Relaxed structures: amorphous Hf36Sc36Al28 oxide

A learned potential made each cell by melting and quenching, and DFT then relaxed it at 0 K.

A cell of the glass, with its volume free (Al11Hf13O62Sc13), relaxed in r2SCAN+rVV10:
99
Lattice="10.5087 0 0 0 10.5087 0 0 0 10.5087" pbc="T T T"
Sc 1.693 0.679 0
O 7.468 3.308 0.139
O 3.449 5.443 0.102
O 7.913 0.517 0.309
O 10.411 10.132 0.425
O 7.656 8.252 0.519
O 8.188 5.547 0.682
Sc 1.457 5.864 0.717
O 0.14 7.351 0.885
O 9.855 2.39 1.003
Hf 4.623 6.941 1.108
O 2.268 2.402 1.158
Al 4.308 9.836 1.204
O 5.258 0.82 1.3
O 0.064 4.5 1.3
O 2.589 10.059 1.354
Sc 3.77 3.775 1.45
O 2.653 7.157 1.823
Hf 8.798 7.192 1.774
Sc 9.29 0.663 1.87
Hf 8.486 3.905 1.882
Sc 1.138 8.734 2.005
O 4.967 5.436 2.36
O 4.725 8.646 2.425
Hf 0.94 2.956 2.528
O 2.26 4.739 2.568
O 7.192 2.507 2.671
Al 5.699 1.643 2.789
O 0.535 0.872 2.968
O 9.995 8.341 3.14
O 4.573 2.93 3.19
O 7.325 7.726 3.208
O 8.818 5.589 3.255
O 8.24 0.321 3.509
O 9.495 3.122 3.549
Al 2.465 6.372 3.558
Al 4.85 4.67 4.042
O 2.015 8.192 3.958
O 5.5 0.472 4.061
Sc 3.776 9.204 4.269
Hf 7.067 9.468 4.306
O 2.884 0.443 4.486
O 1.332 2.932 4.53
O 6.55 4.679 4.59
Sc 8.046 2.075 4.739
O 1.175 5.872 4.703
O 3.879 6.205 4.704
Hf 7.681 6.461 4.769
Hf 1.007 0.933 4.99
Sc 10.2 4.45 4.968
Sc 0.117 7.717 4.989
O 5.491 8.431 5.047
Sc 4.144 1.868 5.171
O 3.971 3.836 5.407
O 8.46 8.42 5.455
O 9.64 1.282 5.763
O 9.368 6.119 5.848
O 6.216 2.487 6.015
O 7.303 0.132 6.063
O 0.544 9.531 6.063
O 8.535 3.617 6.161
Sc 2.582 4.838 6.335
Al 6.8 4.18 6.443
O 6.526 6.104 6.505
Hf 4.847 7.235 6.506
O 3.29 8.682 6.642
O 4.421 0.62 6.783
O 1.595 1.597 6.841
O 0.593 4.272 6.843
Sc 9.059 9.97 6.802
Al 6.117 1.012 6.971
O 0.805 7.224 7.259
Al 1.629 8.748 7.283
Sc 10.088 2.441 7.475
O 3.728 5.998 7.6
O 3.293 3.587 7.944
Hf 10.157 5.747 7.904
O 5.645 8.457 7.923
Al 2.461 2.13 8.257
O 6.454 4.157 8.264
O 9.392 0.811 8.358
Hf 4.06 9.823 8.413
O 8.602 8.973 8.57
O 6.127 0.707 8.671
O 8.299 6.224 8.663
O 2.053 9.499 8.787
O 9.278 3.862 8.902
Hf 4.574 4.721 9.023
Hf 7.095 7.749 9.215
O 3.366 1.038 9.321
O 0.99 2.363 9.259
Al 7.749 4.691 9.529
O 0.826 5.182 9.455
Al 9.068 10.252 9.722
O 5.778 6.274 9.951
Al 0.053 3.596 10.15
Hf 6.341 1.719 10.317
O 4.609 8.877 10.272
O 4.862 3.209 10.376

A cell of the glass, with its volume free (Al10Hf14O64Sc14), relaxed in r2SCAN+rVV10:
102
Lattice="10.7706 0 0 0 10.7706 0 0 0 10.7706" pbc="T T T"
O 7.981 1.23 0.133
O 4.21 1.396 0.338
O 9.253 6.32 0.275
O 7.938 8.985 0.259
O 6.599 4.134 0.439
Hf 5.887 8.825 0.353
O 0.902 8.27 0.526
Sc 10.141 1.861 0.556
Hf 6.141 1.997 0.592
O 5.974 6.812 0.916
O 3.941 9.034 0.886
Sc 2.304 2.114 1.213
Hf 8.493 4.579 1.19
Hf 0.385 6.417 1.196
Al 8.182 10.489 1.183
O 1.893 10.745 1.187
O 9.943 10.669 1.227
O 6.27 10.652 1.441
Al 3.564 5.426 1.571
O 3.241 3.739 1.805
O 8.811 2.835 2.12
O 2.186 6.315 2.18
Hf 0.505 9.547 2.156
O 0.547 2.221 2.276
Hf 3.587 10.371 2.373
O 10.306 4.96 2.472
Al 6.273 6.33 2.545
O 6.013 2.134 2.655
O 4.873 5.304 2.83
O 7.828 5.604 2.818
O 10.567 7.692 2.836
O 3.196 1.581 3.123
O 8.137 10.535 3.052
O 2.308 9.143 3.202
Al 6.461 0.438 3.287
Sc 4.569 3.329 3.271
Hf 10.172 3.11 3.64
O 6.164 7.635 3.62
O 5.004 10.249 3.71
O 0.225 10.485 4.047
Sc 9.477 6.249 4.059
Sc 1.909 7.305 4.063
Al 9.292 -0.001 4.367
Al 2.518 2.082 4.725
O 9.136 1.697 4.873
O 1.082 3.085 4.942
O 0.563 6.151 4.922
O 6.575 0.88 5.002
O 3.6 6.974 5.083
O 3.904 3.14 5.215
O 9.412 4.473 5.185
O 2.69 0.508 5.45
Hf 5.579 6.898 5.351
Al 1.255 10.264 5.553
O 8.129 6.827 5.685
O 9.143 9.675 5.736
Sc 4.794 10.658 5.693
O 1.591 8.572 5.829
O 6.085 5.017 5.883
O 6.25 8.901 5.912
Al 7.735 1.639 6.017
Al 7.944 8.511 6.135
Sc 0.575 4.721 6.293
O 7.067 3.051 6.814
Hf 8.078 4.929 6.847
Hf 5.031 3.346 6.927
O 0.472 0.182 6.989
Hf 3.058 7.764 7.006
O 5.084 1.29 7.091
O 4.029 9.579 7.214
O 4.949 7.145 7.315
O 8.082 0.721 7.482
O 2.049 5.921 7.456
O 9.188 3.48 7.842
O 10.053 5.777 7.8
O 7.937 8.752 7.891
Hf 9.631 10.232 7.909
Sc 5.814 8.847 7.965
O 0.952 3.642 8.081
O 3.287 2.654 8.288
O 4.72 4.713 8.366
Sc 1.201 1.628 8.54
O 7.477 5.608 8.682
Sc 0.669 7.009 8.732
Sc 8.139 2.145 8.909
O 2.369 8.055 8.889
O 10.175 8.541 8.934
Hf 4.341 0.963 8.959
Al 10.326 4.343 8.996
Sc 2.699 4.544 8.974
O 2.483 0.196 9.186
O 10.036 0.956 9.228
O 6.049 2.238 9.337
O 6.201 7.607 9.51
Sc 8.403 7.562 9.573
O 5.431 10.081 9.554
Hf 5.764 5.595 9.866
O 0.838 5.465 10.072
O 1.162 2.427 10.416
O 9.411 3.598 10.354
Sc 2.377 9.368 10.364
O 3.802 5.498 10.593

A cell of the glass, with its volume free (Al11Hf13O62Sc13), relaxed in r2SCAN+rVV10:
99
Lattice="10.5028 0 0 0 10.5028 0 0 0 10.5028" pbc="T T T"
O 1.4 3.406 0.031
Sc 3.003 4.572 0.128
Hf 3.232 7.682 0.073
Al 0.564 0.866 0.332
Al 0.365 6.855 0.278
O 10.054 5.323 0.535
O 7.029 7.707 0.493
O 7.017 2.228 0.633
Sc 5.936 3.85 0.676
O 9.809 10.136 0.787
O 2.139 0.239 0.883
Hf 5.602 9.759 0.916
O 10.097 2.041 1.203
O 9.432 7.617 1.202
O 4.11 3.539 1.386
O 1.518 7.829 1.382
Hf 8.219 5.968 1.505
Sc 8.27 1.076 1.619
Hf 0.297 3.84 1.734
O 4.041 8.619 1.668
O 1.995 5.149 1.912
O 6.423 5.156 2.068
O 7.043 9.976 2.32
O 4.671 0.498 2.372
Sc 10.273 8.88 2.487
O 9.044 4.466 2.628
Hf 2.895 10.069 2.75
Sc 3.351 4.089 3.148
Sc 2.08 6.774 3.101
O 7.508 7.204 3.107
O 8.528 1.884 3.448
O 4.197 5.965 3.421
Al 6.013 6.183 3.46
O 0.991 10.269 3.49
O 1.332 3.244 3.573
O 0.432 7.575 3.875
O 9.099 9.59 3.92
Al 4.971 1.185 3.963
O 4.852 2.947 3.987
O 2.879 8.42 4.107
Hf 7.183 8.978 4.102
O 3.354 0.678 4.55
Sc 9.877 0.883 4.525
Sc 8.414 3.702 4.465
O 5.601 7.567 4.674
O 6.684 5.104 4.772
O 2.229 5.531 4.802
O 6.195 0.326 4.889
O 9.83 5.174 5.027
Hf 1.094 8.868 5.306
Al 5.532 3.749 5.399
Hf 0.936 4.06 5.408
Hf 3.823 6.887 5.491
O 9.85 2.607 5.673
O 7.028 2.873 5.769
O 7.769 8.25 5.925
O 0.778 0.239 6.188
O 8.573 0.351 6.187
O 4.526 5.082 6.165
Al 6.971 1.185 6.349
Sc 2.955 1.331 6.432
Sc 6.704 6.579 6.363
Al 9.82 6.191 6.454
O 2.429 7.952 6.536
O 10.348 7.87 6.582
O 4.628 2.615 6.692
O 1.628 2.797 6.877
O 8.39 5.536 7.2
O 5.01 7.66 7.183
O 0.745 5.452 7.269
Al 8.04 9.366 7.276
O 6.343 10.315 7.54
Hf 9.948 1.311 7.573
O 3.562 0.005 7.776
Al 4.675 4.068 7.832
Al 4.885 9.297 7.903
O 7.721 1.949 7.98
O 6.101 5.322 7.964
Sc 1.244 7.445 8.122
Hf 7.815 4.014 8.423
O 7.523 8.024 8.445
O 9.741 3.212 8.505
O 9.211 10.087 8.459
Sc 1.164 3.895 8.577
O 3.183 4.204 8.669
O 1.101 0.976 9.11
O 5.769 3.293 9.125
Sc 6.28 1.322 9.308
O 2.329 8.871 9.297
Hf 6.151 6.827 9.407
O 10.202 7.674 9.352
Al 2.775 0.131 9.506
O 4.948 8.559 9.598
O 1.853 6.288 9.828
O 4.532 0.508 10.101
Hf 8.658 8.824 10.089
O 7.468 5.161 10.151
O 7.225 10.329 10.294
O 4.518 6.072 10.417

A cell of the glass, with its volume free (Al10Hf14O64Sc14), relaxed in r2SCAN+rVV10:
102
Lattice="10.6707 0 0 0 10.6707 0 0 0 10.6707" pbc="T T T"
O 3.99 6.883 0.108
O 10.371 8.207 0.162
Hf 2.783 1.332 0.288
O 4.042 10.11 0.431
O 9.393 0.336 0.55
O 4.911 1.658 0.511
Sc 1.413 6.94 0.611
O 6.783 9.51 0.617
O 6.774 3.26 0.78
Hf 0.507 9.947 0.85
O 4.247 4.456 1.086
Al 5.585 0.026 1.18
Sc 0.29 4.169 1.196
O 2.093 8.674 1.153
O 1.702 2.644 1.304
O 6.792 6.105 1.418
Al 5.185 3.112 1.514
O 8.86 4.511 1.624
Sc 8.331 2.604 1.929
Hf 4.643 6.295 1.882
Sc 8.257 9.974 1.967
O 2.033 0.374 2.085
O 7.009 0.985 2.071
O 10.612 6.359 2.076
O 2.652 6.322 2.356
Hf 8.554 6.41 2.49
Sc 3.379 9.289 2.564
O 10.251 9.664 2.678
O 5.046 10.424 2.91
O 9.854 1.775 2.968
O 4.778 2.429 2.988
O 7.843 8.239 2.972
O 0.823 4.11 3.09
O 4.954 7.818 3.136
Hf 1.248 2.008 3.302
Al 5.947 1.144 3.626
O 7.528 2.966 3.845
Hf 1.244 5.979 3.751
O 2.382 8.769 4.21
O 5.101 4.711 4.25
O 8.055 5.672 4.304
O 7.286 0.235 4.526
O 2.515 2.99 4.516
Sc 6.339 8.59 4.452
Hf 0.445 9.368 4.471
Al 4.233 3.103 4.578
Al 6.827 4.413 4.619
O 10.6 7.392 4.611
O 1.52 0.455 4.71
Hf 8.938 1.615 4.824
O 5.222 1.793 5.184
O 0.058 5.059 5.234
O 0.06 2.397 5.398
O 2.636 5.819 5.353
O 9.684 10.523 5.544
O 8.202 8.045 5.766
O 5.067 9.817 5.784
Hf 9.352 6.364 5.939
Sc 2.989 9.98 5.912
Hf 1.422 3.927 6.124
O 5.561 7.321 6.069
Hf 4.485 5.623 6.271
Sc 6.334 0.753 6.425
O 6.502 4.531 6.372
O 7.95 2.164 6.494
O 1.04 9.285 6.542
O 3.636 3.649 6.582
Sc 0.631 0.88 6.826
O 2.645 0.951 7.096
Al 5.27 8.681 7.218
Hf 8.965 9.288 7.182
Al 7.755 3.719 7.305
O 9.111 4.814 7.293
O 7.012 9.795 7.42
Sc 1.79 7.399 7.471
O 3.448 8.699 7.47
O 1.167 5.392 7.603
O 10.053 7.492 7.646
Al 3.595 2.263 7.688
O 5.247 1.682 7.841
O 0.739 2.865 7.787
O 3.753 6.079 8.015
O 9.806 0.292 8.098
Hf 10.607 4.431 8.857
O 7.802 3.204 8.983
O 5.45 8.727 8.993
O 8.361 8.667 9.122
O 3.466 2.788 9.393
O 5.693 4.523 9.429
Al 9.598 7.506 9.434
O 1.773 7.678 9.354
Hf 5.932 2.447 9.528
Al 6.911 9.602 9.484
O 7.115 0.757 9.574
Sc 9.097 1.407 9.551
Sc 3.725 5.01 9.723
Sc 3.555 8.622 9.75
O 9.218 5.834 9.811
O 1.486 0.255 10.022
O 10.042 3.06 10.348
O 1.328 5.056 10.333
Sc 7.473 4.934 10.522

A cell of the glass, with its volume free (Al11Hf13O62Sc13), relaxed in r2SCAN+rVV10:
99
Lattice="10.4202 0 0 0 10.4202 0 0 0 10.4202" pbc="T T T"
O 7.866 2.352 0.114
Sc 2.851 4.749 0.195
O 7.966 5.253 0.188
O 0.809 5.056 0.434
Hf 9.405 3.758 0.494
Hf 1.052 7.308 0.598
O 6.242 7.363 0.56
Sc 0.852 0.777 0.738
O 5.12 2.1 0.691
Sc 4.237 7.848 0.771
O 2.195 8.963 1.202
Sc 6.785 9.571 1.189
O 4.808 9.723 1.481
Al 6.805 2.319 1.594
Hf 8.373 6.733 1.596
O 0.338 2.691 1.745
O 2.892 1.135 1.813
O 2.946 3.877 2.026
O 10.063 7.851 2.014
Al 4.01 2.499 2.068
O 7.17 0.738 2.309
O 9.597 5.193 2.324
O 10.388 0.048 2.413
O 1.854 6.443 2.398
O 8.197 3.142 2.471
O 7.531 8.326 2.56
Hf 1.123 4.538 2.735
O 4.193 7.496 2.816
Sc 3.186 9.858 2.799
O 5.544 2.738 3.041
O 7.105 5.813 3.017
Sc 9.685 1.703 3.261
Al 10.395 8.952 3.358
Hf 6.076 7.51 3.715
Sc 8.399 4.572 3.993
O 1.666 8.807 4.132
Sc 6.522 0.982 4.241
Hf 2.708 7.044 4.219
O 0.142 3.449 4.275
O 5.875 9.504 4.271
Al 5.381 3.77 4.55
O 2.014 5.176 4.56
O 3.429 0.229 4.722
O 10.012 6.716 4.699
O 8.355 1.313 4.79
O 3.771 3.05 4.802
O 9.359 9.185 4.761
O 0.614 0.924 4.851
O 5.041 5.384 5.176
O 4.445 7.704 5.229
O 6.907 3.372 5.317
O 7.318 7.146 5.338
Al 0.92 2.532 5.634
Al 4.657 9.489 5.712
Al 8.907 7.807 5.803
Al 1.873 10.22 5.778
Al 3.935 1.763 6.025
O 8.989 4.659 5.99
O 5.437 0.758 6.145
Hf 0.391 5.611 6.103
Hf 9.339 0.31 6.212
Sc 3.364 4.729 6.35
O 2.176 6.66 6.496
O 2.243 1.493 6.619
Hf 5.867 6.759 6.701
O 1.485 3.905 6.759
O 3.107 9.311 6.762
O 10.104 2.2 6.918
O 0.546 9.822 7
O 5.599 8.669 7.13
O 8.379 9.155 7.12
O 4.311 3.144 7.157
Hf 8.149 3.323 7.191
O 9.75 6.937 7.318
O 8.04 1.279 7.825
O 4.355 6.096 7.884
Sc 6.432 10.264 7.984
O 7.257 6.486 8.148
Hf 3.059 7.822 8.12
Hf 1.357 2.275 8.391
O 6.609 3.888 8.365
Sc 10.003 8.808 8.541
O 9.325 4.387 8.621
Al 8.898 6.097 8.738
O 4.993 1.029 8.768
Hf 4.956 3.005 9.047
O 1.329 8.053 9.06
O 2.807 3.363 9.234
O 4.172 8.895 9.441
O 2.097 0.804 9.515
Al 8.598 1.016 9.592
O 10.244 2.201 9.718
Sc 6.227 5.752 9.741
O 7.282 10.172 9.801
O 9.466 7.22 10.031
O 9.861 10.21 9.953
O 2.965 6.664 10.216
Sc 3.897 0.291 10.271
O 4.86 4.567 10.412

A cell of the glass, with its volume free (Al10Hf14O64Sc14), relaxed in r2SCAN+rVV10:
102
Lattice="10.6298 0 0 0 10.6298 0 0 0 10.6298" pbc="T T T"
O 3.571 8.884 0.423
O 6.913 2.192 0.588
O 1.199 10.61 0.56
Hf 7.25 0.133 0.708
O 5.109 0.435 0.709
Sc 0.073 8.921 0.674
O 6.389 8.824 0.795
O 3.232 2.854 0.865
O 1.367 7.388 0.991
Al 7.956 7.726 1.138
O 0.544 4.692 1.185
O 8.746 9.33 1.323
O 8.674 3.619 1.432
O 5.658 4.205 1.394
O 9.594 6.916 1.398
O 3.622 5.756 1.527
O 7.015 6.361 1.851
O 9.926 0.963 2.115
Al 6.886 3.151 2.133
Hf 4.577 9.626 2.068
Al 1.074 0.449 2.33
O 2.886 0.076 2.535
Hf 3.925 3.783 2.546
Hf 0.622 6.197 2.576
O 7.312 0.518 2.69
O 4.725 7.77 2.935
O 0.317 9.444 2.865
O 5.43 2.468 3.067
Hf 9.641 2.707 3.055
Al 3.493 6.476 3.227
O 1.103 2.011 3.434
O 2.312 4.951 3.432
Hf 8.997 10.074 3.354
O 2.065 7.431 3.589
O 7.749 3.244 3.67
Hf 6.417 6.788 3.695
O 7.348 8.67 3.735
O 10.379 4.368 3.983
O 4.835 5.386 3.959
O 4.991 10.336 3.987
O 10.193 6.923 4.113
Sc 3.227 0.75 4.454
O 9.07 1.288 4.537
Sc 6.76 1.681 4.495
O 3.418 2.913 4.521
Sc 1.473 3.602 4.796
Hf 0.831 8.428 4.9
Al 6.139 9.375 4.91
O 1.617 10.359 5.145
O 7.544 6.046 5.244
O 9.716 9.495 5.21
Sc 9.583 5.542 5.524
O 5.603 7.812 5.492
Sc 4.569 4.155 5.691
Sc 10.459 0.613 5.842
O 6.767 0.004 5.964
O 6.173 2.917 6.013
O 1.156 2.148 6.3
O 4.107 0.686 6.362
O 2.17 8.066 6.41
O 0.684 4.688 6.526
Al 6.518 6.75 6.526
O 10.389 7.186 6.66
O 3.273 5.653 6.817
O 8.784 4.058 7.034
O 5.739 5.322 7.215
O 3.811 3.311 7.374
Hf 1.504 6.345 7.543
O 9.649 1.094 7.629
Hf 2.716 1.632 7.556
Hf 5.712 0.444 7.654
Hf 6.968 3.726 7.721
O 7.353 7.645 7.714
Al 3.012 8.926 7.703
Sc 10.488 3.09 7.79
O 4.766 9.228 8.09
Al 4.02 4.868 8.264
O 2.23 10.375 8.328
Sc 9.271 7.544 8.352
O 6.682 1.978 8.56
Al 8.995 0.067 8.888
O 2.386 7.73 8.856
O 4.186 1.223 9.047
O 1.572 2.453 8.95
O 7.213 10.139 9.031
O 10.538 6.166 9.072
Sc 6.204 8.357 9.299
O 9.845 9.185 9.29
O 5.221 4.158 9.403
O 2.584 5.187 9.374
O 7.749 4.355 9.715
O 4.996 6.747 9.749
O 10.081 3.448 9.769
O 7.824 6.97 10.119
Sc 2.931 10.627 10.249
O 8.851 1.038 10.312
Sc 5.044 2.388 10.437
Al 8.535 2.776 10.463
Sc 1.622 3.677 10.468
Sc 9.585 5.337 10.622
Hf 6.285 5.494 10.623
Hf 3.033 6.965 10.614
